Relaxed crystal structures

Mn4AlSnGe (P6/mmm), relaxed in r2SCAN:
{"group": "P6/mmm", "cell": {"a": 5.089, "c": 9.438}, "sites": [["Mn", "2e", 0, 0, 0.1158], ["Mn", "6i", 0.5, 0, 0.2455], ["Al", "2c", "1/3", "2/3", 0], ["Sn", "2d", "1/3", "2/3", 0.5], ["Ge", "2e", 0, 0, 0.3655]]}

Mn4AlSnGe (P4/nmm), relaxed in r2SCAN:
{"group": "P4/nmm", "origin": 1, "cell": {"a": 3.934, "c": 14.2}, "sites": [["Mn", "2a", 0, 0, 0], ["Mn", "4f", 0, 0, 0.2549], ["Al", "2c", 0, 0.5, 0.1288], ["Ge", "2c", 0, 0.5, 0.8705], ["Sn", "2c", 0, 0.5, 0.394], ["Mn", "2c", 0, 0.5, 0.5879]]}

Mn4AlSnGe (C2/m), relaxed in r2SCAN:
{"group": "C2/m", "cell": {"a": 8.147, "b": 3.869, "c": 14.656, "beta": 94}, "sites": [["Mn", "2a", 0, 0, 0], ["Mn", "2d", 0, 0.5, 0.5], ["Mn", "4i", 0.0084, 0, 0.192], ["Mn", "4i", 0.0972, 0, 0.3813], ["Mn", "4i", 0.2939, 0, 0.7313], ["Al", "4i", 0.198, 0, 0.5569], ["Sn", "4i", 0.3016, 0, 0.9152], ["Ge", "4i", 0.401, 0, 0.315]]}

Mn4AlSnGe (P3m1), relaxed in r2SCAN:
{"group": "P3m1", "cell": {"a": 8.545, "c": 5.307}, "sites": [["Mn", "3d", 0.491, 0.509, 0], ["Mn", "3d", 0.502, 0.498, 0.5019], ["Mn", "3d", 0.1519, 0.8481, 0.282], ["Mn", "3d", 0.8549, 0.1451, 0.7015], ["Al", "3d", 0.7948, 0.2052, 0.2201], ["Ge", "3d", 0.1917, 0.8083, 0.7611], ["Sn", "1b", "1/3", "2/3", 0.2762], ["Sn", "1c", "2/3", "1/3", 0.7773], ["Sn", "1a", 0, 0, 0.0151]]}

Mn4AlSnGe (P4mm), relaxed in r2SCAN:
{"group": "P4mm", "cell": {"a": 4.021, "c": 14.131}, "sites": [["Mn", "2c", 0.5, 0, 0], ["Al", "1a", 0, 0, 0.1308], ["Al", "1b", 0.5, 0.5, 0.1318], ["Mn", "2c", 0.5, 0, 0.2617], ["Sn", "1a", 0, 0, 0.403], ["Mn", "1b", 0.5, 0.5, 0.4041], ["Mn", "1a", 0, 0, 0.6002], ["Sn", "1b", 0.5, 0.5, 0.6011], ["Mn", "2c", 0.5, 0, 0.7448], ["Ge", "1a", 0, 0, 0.8715], ["Ge", "1b", 0.5, 0.5, 0.8736]]}

Mn4AlSnGe (P4/nmm), relaxed in r2SCAN:
{"group": "P4/nmm", "origin": 1, "cell": {"a": 3.956, "c": 14.053}, "sites": [["Mn", "2a", 0, 0, 0], ["Mn", "4f", 0, 0, 0.2552], ["Ge", "2c", 0, 0.5, 0.1281], ["Al", "2c", 0, 0.5, 0.8695], ["Sn", "2c", 0, 0.5, 0.3989], ["Mn", "2c", 0, 0.5, 0.5969]]}

Mn4AlSnGe (P4/nmm), relaxed in r2SCAN:
{"group": "P4/nmm", "origin": 1, "cell": {"a": 4, "c": 13.891}, "sites": [["Mn", "2a", 0, 0, 0], ["Mn", "4f", 0, 0, 0.2872], ["Mn", "2c", 0, 0.5, 0.1423], ["Sn", "2c", 0, 0.5, 0.8568], ["Ge", "2c", 0, 0.5, 0.4045], ["Al", "2c", 0, 0.5, 0.5859]]}

Mn4AlSnGe (Cm), relaxed in r2SCAN:
{"group": "Cm", "cell": {"a": 14.702, "b": 8.624, "c": 5.28, "beta": 90.09}, "sites": [["Mn", "2a", 0, 0, 0], ["Mn", "2a", -0.0041, 0, 0.5109], ["Mn", "2a", 0.3496, 0, 0.2715], ["Mn", "2a", 0.5177, 0, 0.5198], ["Mn", "4b", 0.0684, 0.2555, 0.2499], ["Mn", "4b", 0.2452, 0.243, 0.5147], ["Mn", "4b", 0.2449, 0.2338, 1.0029], ["Mn", "4b", 0.4219, 0.2292, 0.7354], ["Al", "2a", 0.5026, 0, 0.0127], ["Al", "4b", 0.3953, 0.3033, 0.2374], ["Sn", "2a", 0.1638, 0, 0.2649], ["Sn", "2a", 0.6896, 0, 0.2426], ["Sn", "2a", 0.8217, 0, 0.7683], ["Ge", "2a", 0.3142, 0, 0.7714], ["Ge", "4b", 0.0909, 0.2407, 0.7571]]}

Mn4AlSnGe (P4/nmm), relaxed in r2SCAN:
{"group": "P4/nmm", "origin": 1, "cell": {"a": 3.968, "c": 27.855}, "sites": [["Ge", "2c", 0, 0.5, 0.0476], ["Al", "2c", 0, 0.5, 0.9572], ["Mn", "4f", 0, 0, 0.1067], ["Mn", "2c", 0, 0.5, 0.1785], ["Sn", "2c", 0, 0.5, 0.821], ["Mn", "4f", 0, 0, 0.2519], ["Ge", "2c", 0, 0.5, 0.3144], ["Al", "2c", 0, 0.5, 0.6848], ["Mn", "4f", 0, 0, 0.3777], ["Sn", "2c", 0, 0.5, 0.5488], ["Mn", "2c", 0, 0.5, 0.4491]]}

Mn4AlSnGe (P4mm), relaxed in r2SCAN:
{"group": "P4mm", "cell": {"a": 3.955, "c": 14.092}, "sites": [["Mn", "2c", 0.5, 0, 0], ["Ge", "1a", 0, 0, 0.1259], ["Al", "1b", 0.5, 0.5, 0.1251], ["Mn", "2c", 0.5, 0, 0.2508], ["Mn", "1a", 0, 0, 0.3967], ["Sn", "1b", 0.5, 0.5, 0.396], ["Mn", "2c", 0.5, 0, 0.5409], ["Ge", "1a", 0, 0, 0.6602], ["Al", "1b", 0.5, 0.5, 0.6687], ["Mn", "1a", 0, 0, 0.8446], ["Sn", "1b", 0.5, 0.5, 0.8606]]}

Mn4AlSnGe (P1), relaxed in r2SCAN:
{"group": "P1", "cell": {"a": 7.214, "b": 5.524, "c": 25.809, "alpha": 90, "beta": 91.72, "gamma": 90.13}, "sites": [["Mn", "1a", 0.25, 0, 0.042], ["Mn", "1a", 0.24, 0.4746, 0.0431], ["Mn", "1a", 0.588, 0.2454, 0.0466], ["Sn", "1a", 0.5863, 0.7421, 0.053], ["Ge", "1a", 0.923, 0.2027, 0.0448], ["Mn", "1a", 0.7276, -0.0075, 0.1372], ["Mn", "1a", 0.7231, 0.4899, 0.1382], ["Mn", "1a", 0.0728, 0.2418, 0.1302], ["Sn", "1a", 0.0764, 0.7407, 0.119], ["Ge", "1a", 0.4173, 0.2369, 0.128], ["Mn", "1a", 0.2836, -0.0122, 0.2031], ["Mn", "1a", 0.2869, 0.4931, 0.2027], ["Mn", "1a", 0.9445, 0.7409, 0.2156], ["Sn", "1a", 0.9273, 0.2414, 0.2225], ["Ge", "1a", 0.5931, 0.7439, 0.2146], ["Mn", "1a", 0.7477, -0.0171, 0.2963], ["Mn", "1a", 0.7466, 0.5008, 0.296], ["Mn", "1a", 0.3907, 0.7412, 0.2928], ["Sn", "1a", 0.4017, 0.2414, 0.292], ["Ge", "1a", 0.0524, 0.7405, 0.311], ["Mn", "1a", 0.2461, -0.0058, 0.3788], ["Mn", "1a", 0.2473, 0.4896, 0.3792], ["Mn", "1a", 0.6081, 0.2422, 0.3839], ["Sn", "1a", 0.6006, 0.7421, 0.3839], ["Ge", "1a", 0.946, 0.2432, 0.3598], ["Mn", "1a", 0.7067, -0.0072, 0.4753], ["Mn", "1a", 0.7064, 0.4913, 0.4752], ["Mn", "1a", 0.0332, 0.242, 0.4536], ["Sn", "1a", 0.0526, 0.7423, 0.4545], ["Ge", "1a", 0.4013, 0.2407, 0.4593], ["Mn", "1a", 0.264, -0.0084, 0.5333], ["Mn", "1a", 0.2649, 0.4929, 0.5327], ["Mn", "1a", 0.9411, 0.7435, 0.5576], ["Sn", "1a", 0.9158, 0.2435, 0.5549], ["Ge", "1a", 0.5702, 0.7405, 0.5497], ["Mn", "1a", 0.7188, -0.0082, 0.6293], ["Mn", "1a", 0.7234, 0.4908, 0.6305], ["Mn", "1a", 0.3483, 0.7422, 0.6229], ["Sn", "1a", 0.3587, 0.242, 0.6253], ["Ge", "1a", 0.0144, 0.747, 0.6535], ["Mn", "1a", 0.2204, -0.0073, 0.7184], ["Mn", "1a", 0.2121, 0.4873, 0.7158], ["Mn", "1a", 0.5642, 0.246, 0.7143], ["Sn", "1a", 0.567, 0.7431, 0.7117], ["Ge", "1a", 0.9072, 0.2302, 0.7029], ["Mn", "1a", 0.7185, -0.0062, 0.7951], ["Al", "1a", 0.7184, 0.484, 0.7975], ["Mn", "1a", 0.0342, 0.2523, 0.7948], ["Al", "1a", 0.0346, 0.7565, 0.7907], ["Mn", "1a", 0.3825, 0.7168, 0.8025], ["Al", "1a", 0.385, 0.2224, 0.8007], ["Mn", "1a", 0.1886, -0.0063, 0.8794], ["Al", "1a", 0.1915, 0.4947, 0.8791], ["Mn", "1a", 0.5424, 0.4556, 0.8808], ["Al", "1a", 0.5444, 0.9424, 0.8808], ["Mn", "1a", 0.8642, 0.7178, 0.8801], ["Al", "1a", 0.8575, 0.2138, 0.8796], ["Mn", "1a", 0.7361, -0.0027, 0.967], ["Al", "1a", 0.7363, 0.4919, 0.9647], ["Mn", "1a", 0.0575, 0.2571, 0.9602], ["Al", "1a", 0.0537, 0.7594, 0.9683], ["Mn", "1a", 0.3996, 0.7177, 0.96], ["Al", "1a", 0.4026, 0.2213, 0.9594]]}

Mn4AlSnGe (P4/nmm), relaxed in r2SCAN:
{"group": "P4/nmm", "origin": 1, "cell": {"a": 4.086, "c": 13.295}, "sites": [["Mn", "2a", 0, 0, 0], ["Mn", "4f", 0, 0, 0.2599], ["Mn", "2c", 0, 0.5, 0.1279], ["Ge", "2c", 0, 0.5, 0.8673], ["Sn", "2c", 0, 0.5, 0.4024], ["Al", "2c", 0, 0.5, 0.6098]]}

Mn4AlSnGe (P4/nmm), relaxed in r2SCAN:
{"group": "P4/nmm", "origin": 1, "cell": {"a": 4.032, "c": 27.285}, "sites": [["Ge", "2c", 0, 0.5, 0.0488], ["Al", "2c", 0, 0.5, 0.9569], ["Mn", "4f", 0, 0, 0.1083], ["Mn", "2c", 0, 0.5, 0.1676], ["Ge", "2c", 0, 0.5, 0.8269], ["Mn", "4f", 0, 0, 0.2345], ["Sn", "2c", 0, 0.5, 0.3056], ["Al", "2c", 0, 0.5, 0.692], ["Mn", "4f", 0, 0, 0.3772], ["Sn", "2c", 0, 0.5, 0.5495], ["Mn", "2c", 0, 0.5, 0.4486]]}

Mn4AlSnGe (I4/mmm), relaxed in r2SCAN:
{"group": "I4/mmm", "cell": {"a": 3.948, "c": 28.105}, "sites": [["Mn", "4c", 0, 0.5, 0], ["Mn", "8g", 0, 0.5, 0.1275], ["Al", "4e", 0, 0, 0.0637], ["Ge", "4e", 0, 0, 0.435], ["Sn", "4e", 0, 0, 0.1999], ["Mn", "4e", 0, 0, 0.2987]]}

Mn4AlSnGe (C2/m), relaxed in r2SCAN:
{"group": "C2/m", "cell": {"a": 9.149, "b": 5.426, "c": 9.706, "beta": 110.39}, "sites": [["Mn", "4e", 0.25, 0.25, 0], ["Mn", "4i", 0.0997, 0, 0.7574], ["Mn", "8j", 0.1558, 0.2477, 0.2419], ["Al", "2a", 0, 0, 0], ["Al", "2b", 0, 0.5, 0], ["Sn", "4i", 0.1678, 0, 0.4969], ["Ge", "4i", 0.4092, 0, 0.2387]]}
